Relaxed surfaces of Y2Pt7Al12 (P-6)

Miller indices refer to the conventional cell with roughly a = 9.9 Å, c = 4.1 Å. A slab's termination, or an adsorbate's site, needn't be the most stable one. Unless it was free, the lattice is the bulk crystal's, which may come from another functional.

A (21-31) slab (48 Al, 28 Pt and 8 Y atoms), relaxed in RPBE with the first 38 atoms held:
84
Lattice="10.8679 0 0 1.4115 12.9837 0 0 0 24.9508" pbc="T T F"
Al 8.739 0.456 10.692
Pt 7.255 2.601 10.77
Y 7.65 5.737 10.918
Al 10.6 7.45 10.853
Al 8.272 9.117 10.937
Al 3.869 12.733 10.949
Al 5.971 10.762 11.062
Al 3.611 9.305 11.21
Y 11.475 10.543 11.349
Al 4.335 6.537 11.35
Pt 8.318 11.742 11.435
Al 5.414 0.944 11.464
Al 5.082 3.808 11.461
Al 1.994 4.968 11.634
Pt 0.157 0.771 11.767
Pt 3.02 2.365 11.779
Al 9.538 2.991 11.76
Pt 1.998 7.566 12.136
Al 10.288 5.509 12.815
Pt 9.034 7.761 12.918
Pt 4.247 11.151 12.941
Al 7.13 3.324 13.275
Pt 5.646 5.469 13.352
Al 8.991 10.319 13.436
Al 0.848 2.618 13.531
Y 6.041 8.605 13.501
Al 6.663 11.986 13.519
Al 2.95 0.647 13.644
Al 2.002 12.173 13.792
Y 8.454 0.428 13.931
Al 2.726 9.405 13.933
Pt 5.297 1.627 14.018
Al 3.805 3.812 14.046
Al 3.474 6.677 14.044
Al 11.253 7.837 14.216
Pt 9.416 3.639 14.349
Al 7.929 5.859 14.342
Pt 1.411 5.234 14.362
Pt 1.456 1.986 7.903
Al 4.056 12.692 7.855
Pt 7.584 5.586 8.03
Al 11.487 10.662 8.125
Al 1.345 4.575 8.217
Pt 10.219 12.903 8.229
Al 10.015 6.383 8.281
Y 9.235 2.987 8.431
Al 7.596 8.118 8.359
Al 5.274 10.141 8.465
Al 5.265 6.367 8.639
Al 6.589 1.089 8.651
Al 6.011 3.717 8.723
Pt 9.906 8.924 8.893
Al 8.49 11.162 8.883
Al 3.745 2.046 9.044
Y 2.145 7.64 9.033
Al 0.251 0.126 9.134
Pt 2.88 10.78 9.122
Pt 6.105 12.55 9.287
Pt 3.641 4.677 9.511
Al 1.052 2.661 10.24
Pt 5.792 8.31 10.201
Pt 10.633 4.896 10.356
Pt 11.285 10.407 14.481
Al 8.736 8.413 15.409
Pt 1.312 1.017 15.596
Pt 7.522 10.696 15.603
Al 5.475 6.212 16.002
Pt 3.983 8.338 15.992
Y 4.443 11.363 15.971
Al 5.846 0.202 16.136
Al 3.685 1.83 16.241
Al 9.917 2.03 16.306
Y 6.703 3.3 16.267
Al 10.17 5.359 16.345
Al 1.386 3.503 16.364
Pt 3.739 4.408 16.414
Al 2.125 6.549 16.58
Al 12.089 12.199 16.55
Pt 7.859 6.505 16.718
Pt 10.797 7.907 16.711
Al 1.829 9.54 16.706
Al 9.871 10.607 16.686
Pt 8.275 0.221 16.779
Al 6.361 8.747 16.755

A (21-31) slab (48 Al, 28 Pt and 8 Y atoms), relaxed in RPBE with the first 42 atoms held:
84
Lattice="10.8679 0 0 1.4115 12.9837 0 0 0 24.9508" pbc="T T F"
Pt 8.275 0.221 6.922
Al 6.361 8.747 6.945
Pt 7.859 6.505 6.983
Pt 10.797 7.907 6.99
Al 1.829 9.54 6.995
Al 9.871 10.607 7.015
Al 2.125 6.549 7.12
Al 12.089 12.199 7.151
Al 1.386 3.503 7.337
Pt 3.739 4.408 7.287
Al 9.917 2.03 7.395
Y 6.703 3.3 7.434
Al 10.17 5.359 7.356
Al 3.685 1.83 7.46
Al 5.846 0.202 7.565
Al 5.475 6.212 7.698
Pt 3.983 8.338 7.709
Y 4.443 11.363 7.729
Pt 1.312 1.017 8.104
Pt 7.522 10.696 8.097
Al 8.736 8.413 8.292
Pt 11.285 10.407 9.22
Pt 1.411 5.234 9.339
Pt 9.416 3.639 9.352
Al 7.929 5.859 9.359
Al 11.253 7.837 9.484
Pt 5.297 1.627 9.683
Al 3.805 3.812 9.654
Al 3.474 6.677 9.657
Y 8.454 0.428 9.769
Al 2.726 9.405 9.768
Al 2.002 12.173 9.908
Al 2.95 0.647 10.057
Al 0.848 2.618 10.17
Y 6.041 8.605 10.2
Al 6.663 11.986 10.182
Pt 5.646 5.469 10.348
Al 8.991 10.319 10.265
Al 7.13 3.324 10.426
Pt 9.034 7.761 10.783
Pt 4.247 11.151 10.76
Al 10.288 5.509 10.886
Pt 2.056 7.624 11.594
Pt 2.997 2.402 11.899
Al 9.541 2.992 11.93
Pt 0.126 0.773 12.02
Al 2.022 5.018 12.102
Al 5.471 0.993 12.239
Pt 8.346 11.748 12.186
Al 5.066 3.843 12.286
Y 11.456 10.593 12.315
Al 4.389 6.603 12.374
Al 3.593 9.44 12.567
Al 6.019 10.809 12.587
Y 7.657 5.822 12.832
Al 10.585 7.476 12.816
Al 8.219 9.123 12.769
Al 3.78 12.601 12.825
Pt 7.266 2.673 12.93
Al 8.631 0.496 13.051
Pt 10.636 4.92 13.333
Al 1.048 2.684 13.457
Pt 5.777 8.381 13.563
Pt 3.645 4.738 14.226
Pt 6.103 12.602 14.377
Al 0.183 0.19 14.631
Al 3.739 2.082 14.613
Y 2.123 7.688 14.669
Pt 2.718 10.817 14.651
Al 8.49 11.236 14.749
Pt 9.855 8.943 14.787
Al 6.004 3.78 15.008
Al 6.535 1.183 15.093
Al 5.259 6.426 15.107
Al 5.141 10.252 15.152
Y 9.223 3.054 15.266
Al 10.015 6.407 15.417
Al 7.589 8.124 15.36
Pt 8.736 0.007 15.529
Al 1.338 4.623 15.473
Al 11.321 10.726 15.633
Pt 7.58 5.628 15.731
Pt 1.47 2.037 15.796
Al 4.044 12.725 15.818

A (21-31) slab with C added as an adsorbate (48 Al, 1 C, 28 Pt and 8 Y atoms), relaxed in RPBE with the first 42 atoms held:
85
Lattice="10.8679 0 0 1.4115 12.9837 0 0 0 24.9508" pbc="T T F"
Pt 8.275 0.221 6.922
Al 6.361 8.747 6.945
Pt 7.859 6.505 6.983
Pt 10.797 7.907 6.99
Al 1.829 9.54 6.995
Al 9.871 10.607 7.015
Al 2.125 6.549 7.12
Al 12.089 12.199 7.151
Al 1.386 3.503 7.337
Pt 3.739 4.408 7.287
Al 9.917 2.03 7.395
Y 6.703 3.3 7.434
Al 10.17 5.359 7.356
Al 3.685 1.83 7.46
Al 5.846 0.202 7.565
Al 5.475 6.212 7.698
Pt 3.983 8.338 7.709
Y 4.443 11.363 7.729
Pt 1.312 1.017 8.104
Pt 7.522 10.696 8.097
Al 8.736 8.413 8.292
Pt 11.285 10.407 9.22
Pt 1.411 5.234 9.339
Pt 9.416 3.639 9.352
Al 7.929 5.859 9.359
Al 11.253 7.837 9.484
Pt 5.297 1.627 9.683
Al 3.805 3.812 9.654
Al 3.474 6.677 9.657
Y 8.454 0.428 9.769
Al 2.726 9.405 9.768
Al 2.002 12.173 9.908
Al 2.95 0.647 10.057
Al 0.848 2.618 10.17
Y 6.041 8.605 10.2
Al 6.663 11.986 10.182
Pt 5.646 5.469 10.348
Al 8.991 10.319 10.265
Al 7.13 3.324 10.426
Pt 9.034 7.761 10.783
Pt 4.247 11.151 10.76
Al 10.288 5.509 10.886
Pt 2.054 7.617 11.592
Pt 2.984 2.402 11.898
Al 9.513 3.007 11.939
Pt 0.084 0.774 12.01
Al 2.03 5.024 12.127
Pt 8.336 11.756 12.174
Al 5.413 0.968 12.275
Al 5.046 3.839 12.288
Y 11.45 10.579 12.284
Al 4.395 6.596 12.371
Al 3.633 9.41 12.53
Al 6.01 10.812 12.625
Y 7.642 5.849 12.819
Al 10.603 7.491 12.824
Al 8.239 9.131 12.773
Al 3.826 12.723 12.78
Pt 7.23 2.65 12.925
Al 8.607 0.485 13.064
Pt 10.636 4.93 13.341
Al 1.025 2.689 13.435
Pt 5.849 8.364 13.35
Pt 3.719 4.835 14.27
Pt 2.801 10.936 14.531
Pt 6.042 12.55 14.462
Al 0.164 0.234 14.631
Al 3.717 2.138 14.602
Y 2.188 7.743 14.679
Pt 9.849 8.983 14.791
Al 8.462 11.236 14.75
Al 6.01 3.787 14.998
Al 6.504 1.15 15.088
Y 9.226 3.026 15.242
Al 5.343 6.506 15.236
Al 5.075 10.105 15.264
Al 1.388 4.679 15.434
Al 10.075 6.469 15.414
Al 7.573 8.151 15.494
Al 11.405 10.736 15.545
Pt 10.133 12.972 15.537
Pt 7.701 5.543 15.679
Pt 1.439 2.104 15.79
C 5.622 8.341 15.881
Al 4.006 12.812 15.861

A (21-31) slab with C added as an adsorbate (48 Al, 1 C, 28 Pt and 8 Y atoms), relaxed in RPBE with the first 42 atoms held:
85
Lattice="10.8679 0 0 1.4115 12.9837 0 0 0 24.9508" pbc="T T F"
Al 4.056 12.692 6.605
Pt 1.456 1.986 6.653
Pt 7.584 5.586 6.78
Al 11.487 10.662 6.875
Al 1.345 4.575 6.967
Al 10.015 6.383 7.031
Pt 10.219 12.903 6.979
Al 7.596 8.118 7.109
Y 9.235 2.987 7.181
Al 5.274 10.141 7.215
Al 6.589 1.089 7.401
Al 5.265 6.367 7.389
Al 6.011 3.717 7.473
Pt 9.906 8.924 7.643
Al 8.49 11.162 7.633
Al 3.745 2.046 7.794
Y 2.145 7.64 7.783
Al 0.251 0.126 7.884
Pt 2.88 10.78 7.872
Pt 6.105 12.55 8.037
Pt 3.641 4.677 8.261
Al 1.052 2.661 8.99
Pt 5.792 8.31 8.951
Pt 10.633 4.896 9.106
Al 8.739 0.456 9.442
Pt 7.255 2.601 9.52
Al 10.6 7.45 9.603
Y 7.65 5.737 9.668
Al 8.272 9.117 9.687
Al 3.869 12.733 9.699
Al 5.971 10.762 9.812
Al 3.611 9.305 9.96
Al 4.335 6.537 10.1
Y 11.475 10.543 10.099
Al 5.414 0.944 10.214
Al 5.082 3.808 10.211
Pt 8.318 11.742 10.185
Al 1.994 4.968 10.384
Pt 0.157 0.771 10.517
Pt 3.02 2.365 10.529
Al 9.538 2.991 10.51
Pt 1.998 7.566 10.886
Al 10.26 5.513 11.552
Pt 9.032 7.773 11.708
Pt 4.288 11.134 11.7
Al 7.186 3.367 12.003
Pt 5.608 5.457 12.111
Y 6.052 8.542 12.178
Al 8.988 10.345 12.193
Al 6.692 11.958 12.349
Al 3.039 0.646 12.445
Al 0.787 2.421 12.394
Al 2.064 12.208 12.528
Y 8.405 0.447 12.615
Pt 5.354 1.678 12.703
Al 3.712 3.759 12.713
Al 2.785 9.362 12.703
Al 3.438 6.597 12.843
Pt 1.377 5.094 12.984
Al 11.28 7.745 12.996
Pt 9.499 3.687 13.117
Al 7.903 5.876 13.092
Pt 11.34 10.382 13.185
Al 8.705 8.421 14.16
Pt 1.367 0.895 14.408
Pt 7.596 10.744 14.407
Y 4.464 11.307 14.733
Al 5.832 0.293 14.827
Al 5.375 6.063 14.778
Pt 3.945 8.259 14.752
Al 3.657 1.899 15.01
Al 1.074 3.435 15.017
Pt 3.475 4.416 15.097
Y 7.405 3.319 15.152
Al 9.961 1.637 15.265
Al 9.91 5.483 15.259
Al 2.018 6.508 15.31
Al 12.135 12.024 15.274
Pt 9.637 12.917 15.414
C 9.896 3.559 15.527
Pt 7.658 6.61 15.478
Pt 10.755 7.864 15.495
Al 6.3 8.803 15.462
Al 1.837 9.443 15.498
Al 9.95 10.399 15.535

A (21-31) slab with C added as an adsorbate (48 Al, 1 C, 28 Pt and 8 Y atoms), relaxed in RPBE with the first 42 atoms held:
85
Lattice="10.8679 0 0 1.4115 12.9837 0 0 0 24.9508" pbc="T T F"
Pt 8.275 0.221 6.922
Al 6.361 8.747 6.945
Pt 7.859 6.505 6.983
Pt 10.797 7.907 6.99
Al 1.829 9.54 6.995
Al 9.871 10.607 7.015
Al 2.125 6.549 7.12
Al 12.089 12.199 7.151
Al 1.386 3.503 7.337
Pt 3.739 4.408 7.287
Al 9.917 2.03 7.395
Y 6.703 3.3 7.434
Al 10.17 5.359 7.356
Al 3.685 1.83 7.46
Al 5.846 0.202 7.565
Al 5.475 6.212 7.698
Pt 3.983 8.338 7.709
Y 4.443 11.363 7.729
Pt 1.312 1.017 8.104
Pt 7.522 10.696 8.097
Al 8.736 8.413 8.292
Pt 11.285 10.407 9.22
Pt 1.411 5.234 9.339
Pt 9.416 3.639 9.352
Al 7.929 5.859 9.359
Al 11.253 7.837 9.484
Pt 5.297 1.627 9.683
Al 3.805 3.812 9.654
Al 3.474 6.677 9.657
Y 8.454 0.428 9.769
Al 2.726 9.405 9.768
Al 2.002 12.173 9.908
Al 2.95 0.647 10.057
Al 0.848 2.618 10.17
Y 6.041 8.605 10.2
Al 6.663 11.986 10.182
Pt 5.646 5.469 10.348
Al 8.991 10.319 10.265
Al 7.13 3.324 10.426
Pt 9.034 7.761 10.783
Pt 4.247 11.151 10.76
Al 10.288 5.509 10.886
Pt 2.009 7.57 11.61
Pt 3.04 2.38 11.916
Pt 0.162 0.769 11.988
Al 9.602 3.059 11.974
Al 2.086 4.928 12.031
Al 5.582 1.033 12.23
Pt 8.362 11.787 12.176
Al 5.125 3.827 12.257
Y 11.451 10.608 12.314
Al 4.375 6.59 12.355
Al 3.543 9.379 12.59
Al 6 10.843 12.589
Al 8.176 9.163 12.737
Al 10.503 7.552 12.801
Al 3.862 12.661 12.816
Y 7.643 5.866 12.864
Pt 7.347 2.742 12.969
Al 8.67 0.543 13.056
Pt 10.761 5.024 13.365
Al 1.057 2.649 13.455
Pt 5.763 8.406 13.454
Pt 3.778 4.705 14.187
Pt 6.19 12.648 14.357
Al 0.22 0.056 14.526
Al 3.765 2.063 14.65
Y 1.877 7.303 14.735
Pt 9.764 9.076 14.741
Pt 2.784 10.737 14.668
Al 8.509 11.357 14.778
Al 6.082 3.828 15.006
Al 6.632 1.247 15.103
Al 5.166 6.538 15.096
Al 5.282 10.242 15.207
Al 7.437 8.36 15.432
Pt 8.824 0.086 15.527
Y 9.508 3.479 15.456
Al 9.713 6.692 15.48
Al 1.77 4.262 15.621
C 11.203 5.514 15.643
Al 11.341 10.741 15.598
Pt 1.47 1.801 15.774
Pt 7.423 5.789 15.789
Al 4.13 12.611 15.817

A (21-31) slab (48 Al, 28 Pt and 8 Y atoms), relaxed in RPBE with the first 42 atoms held:
84
Lattice="10.8679 0 0 1.4115 12.9837 0 0 0 24.9508" pbc="T T F"
Al 4.056 12.692 6.605
Pt 1.456 1.986 6.653
Pt 7.584 5.586 6.78
Al 11.487 10.662 6.875
Al 1.345 4.575 6.967
Al 10.015 6.383 7.031
Pt 10.219 12.903 6.979
Al 7.596 8.118 7.109
Y 9.235 2.987 7.181
Al 5.274 10.141 7.215
Al 6.589 1.089 7.401
Al 5.265 6.367 7.389
Al 6.011 3.717 7.473
Pt 9.906 8.924 7.643
Al 8.49 11.162 7.633
Al 3.745 2.046 7.794
Y 2.145 7.64 7.783
Al 0.251 0.126 7.884
Pt 2.88 10.78 7.872
Pt 6.105 12.55 8.037
Pt 3.641 4.677 8.261
Al 1.052 2.661 8.99
Pt 5.792 8.31 8.951
Pt 10.633 4.896 9.106
Al 8.739 0.456 9.442
Pt 7.255 2.601 9.52
Al 10.6 7.45 9.603
Y 7.65 5.737 9.668
Al 8.272 9.117 9.687
Al 3.869 12.733 9.699
Al 5.971 10.762 9.812
Al 3.611 9.305 9.96
Al 4.335 6.537 10.1
Y 11.475 10.543 10.099
Al 5.414 0.944 10.214
Al 5.082 3.808 10.211
Pt 8.318 11.742 10.185
Al 1.994 4.968 10.384
Pt 0.157 0.771 10.517
Pt 3.02 2.365 10.529
Al 9.538 2.991 10.51
Pt 1.998 7.566 10.886
Al 10.269 5.499 11.562
Pt 9.065 7.781 11.706
Pt 4.272 11.142 11.709
Al 7.144 3.348 11.947
Pt 5.598 5.463 12.124
Y 6.067 8.547 12.163
Al 8.987 10.345 12.193
Al 6.683 11.95 12.344
Al 0.74 2.452 12.449
Al 3.02 0.647 12.463
Al 2.06 12.24 12.556
Y 8.404 0.438 12.66
Pt 5.362 1.617 12.72
Al 3.704 3.72 12.657
Al 2.799 9.352 12.713
Al 3.433 6.582 12.885
Pt 1.373 5.046 13.019
Al 11.307 7.723 13.029
Pt 9.382 3.67 13.115
Al 7.916 5.875 13.058
Pt 11.346 10.388 13.161
Al 8.739 8.411 14.162
Pt 7.552 10.698 14.392
Pt 1.381 0.972 14.457
Y 4.46 11.282 14.737
Al 5.52 6.217 14.762
Pt 3.958 8.272 14.798
Al 5.866 0.217 14.891
Al 3.74 1.871 15.009
Al 9.939 2.009 15.043
Y 6.737 3.298 14.953
Pt 3.73 4.456 14.998
Al 10.167 5.267 15.133
Al 1.409 3.475 15.203
Al 2.041 6.449 15.346
Al 12.103 12.151 15.28
Al 1.783 9.461 15.436
Al 9.929 10.546 15.415
Pt 8.305 0.169 15.491
Pt 7.89 6.479 15.458
Pt 10.756 7.828 15.501
Al 6.36 8.735 15.488

A (21-31) slab with CH3 added as an adsorbate (48 Al, 1 C, 3 H, 28 Pt and 8 Y atoms), relaxed in RPBE with the first 42 atoms held:
88
Lattice="10.8679 0 0 1.4115 12.9837 0 0 0 24.9508" pbc="T T F"
Pt 8.275 0.221 6.922
Al 6.361 8.747 6.945
Pt 7.859 6.505 6.983
Pt 10.797 7.907 6.99
Al 1.829 9.54 6.995
Al 9.871 10.607 7.015
Al 2.125 6.549 7.12
Al 12.089 12.199 7.151
Al 1.386 3.503 7.337
Pt 3.739 4.408 7.287
Al 9.917 2.03 7.395
Y 6.703 3.3 7.434
Al 10.17 5.359 7.356
Al 3.685 1.83 7.46
Al 5.846 0.202 7.565
Al 5.475 6.212 7.698
Pt 3.983 8.338 7.709
Y 4.443 11.363 7.729
Pt 1.312 1.017 8.104
Pt 7.522 10.696 8.097
Al 8.736 8.413 8.292
Pt 11.285 10.407 9.22
Pt 1.411 5.234 9.339
Pt 9.416 3.639 9.352
Al 7.929 5.859 9.359
Al 11.253 7.837 9.484
Pt 5.297 1.627 9.683
Al 3.805 3.812 9.654
Al 3.474 6.677 9.657
Y 8.454 0.428 9.769
Al 2.726 9.405 9.768
Al 2.002 12.173 9.908
Al 2.95 0.647 10.057
Al 0.848 2.618 10.17
Y 6.041 8.605 10.2
Al 6.663 11.986 10.182
Pt 5.646 5.469 10.348
Al 8.991 10.319 10.265
Al 7.13 3.324 10.426
Pt 9.034 7.761 10.783
Pt 4.247 11.151 10.76
Al 10.288 5.509 10.886
Pt 2.064 7.638 11.597
Pt 2.99 2.401 11.889
Al 9.543 2.996 11.932
Pt 0.135 0.775 12.018
Al 1.988 5.027 12.066
Al 5.52 0.995 12.227
Al 5.075 3.821 12.245
Pt 8.356 11.751 12.184
Y 11.454 10.612 12.316
Al 4.361 6.586 12.415
Al 3.598 9.432 12.575
Al 6.026 10.793 12.584
Y 7.618 5.87 12.844
Al 10.605 7.489 12.82
Al 8.226 9.126 12.766
Al 3.817 12.636 12.812
Pt 7.274 2.705 12.945
Al 8.632 0.513 13.054
Pt 10.608 4.933 13.335
Al 1.046 2.703 13.452
Pt 5.761 8.354 13.577
Pt 3.595 4.659 14.132
Pt 6.132 12.613 14.356
Al 0.2 0.194 14.623
Al 3.734 2.061 14.593
Pt 2.775 10.831 14.644
Y 2.188 7.669 14.739
Pt 9.876 8.972 14.783
Al 8.495 11.252 14.757
Al 5.96 3.824 14.985
Al 6.547 1.207 15.102
Al 5.221 10.273 15.166
Y 9.192 3.086 15.289
Al 5.056 6.469 15.29
Al 9.99 6.438 15.395
Al 7.581 8.202 15.364
Pt 8.752 0.021 15.526
Al 1.301 4.616 15.462
Al 11.367 10.744 15.609
Pt 7.514 5.696 15.67
Pt 1.47 2.039 15.787
Al 4.071 12.735 15.819
C 3.976 7.104 16.938
H 2.868 7.093 17.049
H 4.338 8.058 17.347
H 4.266 6.307 17.643

A (21-31) slab with CH3 added as an adsorbate (48 Al, 1 C, 3 H, 28 Pt and 8 Y atoms), relaxed in RPBE with the first 42 atoms held:
88
Lattice="10.8679 0 0 1.4115 12.9837 0 0 0 24.9508" pbc="T T F"
Pt 8.275 0.221 6.922
Al 6.361 8.747 6.945
Pt 7.859 6.505 6.983
Pt 10.797 7.907 6.99
Al 1.829 9.54 6.995
Al 9.871 10.607 7.015
Al 2.125 6.549 7.12
Al 12.089 12.199 7.151
Al 1.386 3.503 7.337
Pt 3.739 4.408 7.287
Al 9.917 2.03 7.395
Y 6.703 3.3 7.434
Al 10.17 5.359 7.356
Al 3.685 1.83 7.46
Al 5.846 0.202 7.565
Al 5.475 6.212 7.698
Pt 3.983 8.338 7.709
Y 4.443 11.363 7.729
Pt 1.312 1.017 8.104
Pt 7.522 10.696 8.097
Al 8.736 8.413 8.292
Pt 11.285 10.407 9.22
Pt 1.411 5.234 9.339
Pt 9.416 3.639 9.352
Al 7.929 5.859 9.359
Al 11.253 7.837 9.484
Pt 5.297 1.627 9.683
Al 3.805 3.812 9.654
Al 3.474 6.677 9.657
Y 8.454 0.428 9.769
Al 2.726 9.405 9.768
Al 2.002 12.173 9.908
Al 2.95 0.647 10.057
Al 0.848 2.618 10.17
Y 6.041 8.605 10.2
Al 6.663 11.986 10.182
Pt 5.646 5.469 10.348
Al 8.991 10.319 10.265
Al 7.13 3.324 10.426
Pt 9.034 7.761 10.783
Pt 4.247 11.151 10.76
Al 10.288 5.509 10.886
Pt 2.061 7.63 11.591
Pt 3 2.39 11.898
Al 9.528 2.986 11.929
Pt 0.139 0.765 12.031
Al 2.012 5.038 12.124
Pt 8.336 11.742 12.193
Al 5.441 0.973 12.252
Al 5.069 3.829 12.289
Y 11.465 10.603 12.3
Al 4.376 6.577 12.368
Al 3.629 9.423 12.553
Al 6.008 10.813 12.601
Y 7.653 5.815 12.819
Al 10.602 7.495 12.809
Al 8.25 9.135 12.773
Al 3.829 12.685 12.801
Pt 7.255 2.631 12.927
Al 8.657 0.471 13.057
Pt 10.611 4.932 13.348
Al 1.036 2.71 13.415
Pt 5.82 8.34 13.482
Pt 3.678 4.737 14.244
Pt 6.048 12.58 14.438
Al 3.726 2.075 14.582
Pt 3.041 10.934 14.64
Al 0.291 0.208 14.682
Y 2.144 7.757 14.667
Pt 9.957 9.015 14.774
Al 8.444 11.203 14.804
Al 6.035 3.759 15.016
Al 6.553 1.111 15.092
Al 5.294 6.433 15.086
Al 5.388 10.149 15.238
Y 9.195 3.015 15.256
Al 1.353 4.735 15.443
Al 10.029 6.483 15.405
Al 7.64 8.2 15.363
Al 11.598 10.72 15.536
Pt 10.206 12.907 15.487
Pt 1.463 2.173 15.745
Pt 7.608 5.655 15.685
Al 4.117 12.8 16.162
C 4.375 12.71 18.142
H 4.902 11.786 18.424
H 3.554 0.58 18.507
H 3.404 12.721 18.661

A (10-10) slab (12 Al, 7 Pt and 2 Y atoms), relaxed in RPBE with the first 8 atoms held:
21
Lattice="4.1816 0 0 0 10.0312 0 0 0 22.9628" pbc="T T F"
Al 0 2.234 9.985
Al 0 7.873 10.117
Al 2.091 9.791 10.633
Pt 2.091 7.387 11.547
Y 0 5.016 11.679
Al 2.091 2.296 11.893
Pt 0 0.635 11.998
Al 0 8.212 12.874
Al 2.091 8.683 7.838
Pt 0 7.012 7.879
Al 2.091 1.458 8.254
Al 0 4.538 8.374
Pt 0 10.027 8.697
Al 2.091 6.147 9.164
Pt 2.091 3.642 9.53
Al 0 2.382 13.925
Pt 2.091 3.885 13.921
Al 2.091 6.518 14.048
Y 2.091 9.961 14.245
Al 0 4.914 14.995
Pt 0 7.427 15.137

A (10-10) slab (12 Al, 7 Pt and 2 Y atoms), relaxed in RPBE with the first 10 atoms held:
21
Lattice="4.1816 0 0 0 10.0312 0 0 0 22.9628" pbc="T T F"
Pt 0 7.012 6.629
Al 2.091 8.683 6.588
Al 2.091 1.458 7.004
Al 0 4.538 7.124
Pt 0 10.027 7.447
Al 2.091 6.147 7.914
Pt 2.091 3.642 8.28
Al 0 2.234 8.735
Al 0 7.873 8.867
Al 2.091 9.791 9.383
Pt 2.091 7.34 10.262
Y 0 4.973 10.455
Al 2.091 2.405 10.658
Pt 0 0.738 10.811
Al 0 8.233 11.486
Al 0 2.436 12.742
Pt 2.091 3.929 12.725
Al 2.091 6.553 12.758
Y 2.091 9.957 12.966
Al 0 4.988 13.774
Pt 0 7.52 13.796

A (10-10) slab (12 Al, 7 Pt and 2 Y atoms), relaxed in RPBE with the first 11 atoms held:
21
Lattice="4.1816 0 0 0 10.0312 0 0 0 22.9628" pbc="T T F"
Pt 0 7.427 6.576
Al 0 4.914 6.718
Y 2.091 9.961 7.468
Al 2.091 6.518 7.665
Al 0 2.382 7.788
Pt 2.091 3.885 7.792
Al 0 8.212 8.839
Pt 0 0.635 9.715
Al 2.091 2.296 9.82
Y 0 5.016 10.034
Pt 2.091 7.387 10.166
Al 2.091 9.802 11.022
Al 0 7.964 11.525
Al 0 2.163 11.801
Pt 2.091 3.609 12.189
Al 2.091 6.135 12.5
Pt 0 10.001 13.077
Al 0 4.531 13.318
Al 2.091 1.429 13.492
Pt 0 7.012 13.759
Al 2.091 8.652 13.857

A (10-10) slab with C added as an adsorbate (24 Al, 1 C, 14 Pt and 4 Y atoms), relaxed in RPBE with the first 20 atoms held:
43
Lattice="8.3633 0 0 0 10.0312 0 0 0 22.9628" pbc="T T F"
Pt 0 7.012 6.629
Pt 4.182 7.012 6.629
Al 2.091 8.683 6.588
Al 6.272 8.683 6.588
Al 2.091 1.458 7.004
Al 6.272 1.458 7.004
Al 0 4.538 7.124
Al 4.182 4.538 7.124
Pt 0 10.027 7.447
Pt 4.182 10.027 7.447
Al 2.091 6.147 7.914
Al 6.272 6.147 7.914
Pt 2.091 3.642 8.28
Pt 6.272 3.642 8.28
Al 0 2.234 8.735
Al 4.182 2.234 8.735
Al 0 7.873 8.867
Al 4.182 7.873 8.867
Al 2.091 9.791 9.383
Al 6.272 9.791 9.383
Pt 6.272 7.361 10.241
Pt 2.091 7.352 10.298
Y 4.253 4.991 10.456
Y 8.292 4.991 10.456
Al 2.091 2.338 10.716
Al 6.272 2.433 10.663
Pt 4.238 0.736 10.777
Pt 8.307 0.736 10.777
Al 4.192 8.266 11.498
Al 8.353 8.266 11.498
Pt 2.091 4.326 12.544
Al 6.272 6.583 12.693
Al 0.057 2.423 12.794
Al 4.124 2.423 12.794
Pt 6.272 3.88 12.806
C 2.091 2.265 12.923
Al 2.091 6.817 12.927
Y 2.091 10.016 12.934
Y 6.272 9.994 12.982
Al 4.237 5.109 13.755
Al 8.308 5.109 13.755
Pt 4.297 7.634 13.836
Pt 8.248 7.634 13.836

A (10-10) slab with C added as an adsorbate (24 Al, 1 C, 14 Pt and 4 Y atoms), relaxed in RPBE with the first 20 atoms held:
43
Lattice="8.3633 0 0 0 10.0312 0 0 0 22.9628" pbc="T T F"
Pt 0 7.012 6.629
Pt 4.182 7.012 6.629
Al 2.091 8.683 6.588
Al 6.272 8.683 6.588
Al 2.091 1.458 7.004
Al 6.272 1.458 7.004
Al 0 4.538 7.124
Al 4.182 4.538 7.124
Pt 0 10.027 7.447
Pt 4.182 10.027 7.447
Al 2.091 6.147 7.914
Al 6.272 6.147 7.914
Pt 2.091 3.642 8.28
Pt 6.272 3.642 8.28
Al 0 2.234 8.735
Al 4.182 2.234 8.735
Al 0 7.873 8.867
Al 4.182 7.873 8.867
Al 2.091 9.791 9.383
Al 6.272 9.791 9.383
Pt 2.061 7.34 10.288
Pt 6.303 7.341 10.288
Y 4.182 4.971 10.437
Y -0.001 4.969 10.458
Al 2.095 2.383 10.629
Al 6.268 2.382 10.63
Pt 0 0.703 10.661
Pt 4.182 0.661 10.762
Al 4.182 8.112 11.484
Al 0 8.273 11.622
Al 4.181 2.409 12.635
Pt 2.058 3.799 12.746
Pt 6.304 3.798 12.747
Al -0.001 2.203 12.77
Al 2.079 6.458 12.756
Al 6.282 6.457 12.756
C 0.001 0.075 12.857
Y 2.277 9.894 13.081
Y 6.088 9.892 13.081
Al 4.181 4.883 13.748
Al 8.362 4.824 13.774
Pt 4.18 7.403 13.806
Pt 8.362 7.299 13.878

A (10-10) slab with CH3 added as an adsorbate (24 Al, 1 C, 3 H, 14 Pt and 4 Y atoms), relaxed in RPBE with the first 22 atoms held:
46
Lattice="8.3633 0 0 0 10.0312 0 0 0 22.9628" pbc="T T F"
Pt 0 7.427 6.576
Pt 4.182 7.427 6.576
Al 0 4.914 6.718
Al 4.182 4.914 6.718
Y 2.091 9.961 7.468
Y 6.272 9.961 7.468
Al 2.091 6.518 7.665
Al 6.272 6.518 7.665
Al 0 2.382 7.788
Al 4.182 2.382 7.788
Pt 2.091 3.885 7.792
Pt 6.272 3.885 7.792
Al 0 8.212 8.839
Al 4.182 8.212 8.839
Pt 0 0.635 9.715
Pt 4.182 0.635 9.715
Al 2.091 2.296 9.82
Al 6.272 2.296 9.82
Y 0 5.016 10.034
Y 4.182 5.016 10.034
Pt 2.091 7.387 10.166
Pt 6.272 7.387 10.166
Al 6.272 9.799 11.011
Al 2.091 9.841 11.122
Al 0.003 7.953 11.523
Al 4.178 7.953 11.523
Al 0.043 2.144 11.836
Al 4.139 2.144 11.836
Pt 2.091 3.621 12.159
Pt 6.272 3.596 12.169
Al 2.091 6.124 12.499
Al 6.272 6.118 12.502
Pt 0.018 9.981 13.047
Pt 4.164 9.981 13.047
Al 0 4.513 13.314
Al 4.181 4.513 13.314
Al 6.272 1.402 13.469
Al 2.091 1.547 13.845
Pt 4.186 6.991 13.754
Pt 8.359 6.991 13.754
Al 2.091 8.635 13.822
Al 6.272 8.65 13.83
C 2.091 1.948 15.811
H 1.203 2.536 16.091
H 2.979 2.536 16.091
H 2.091 1.03 16.42
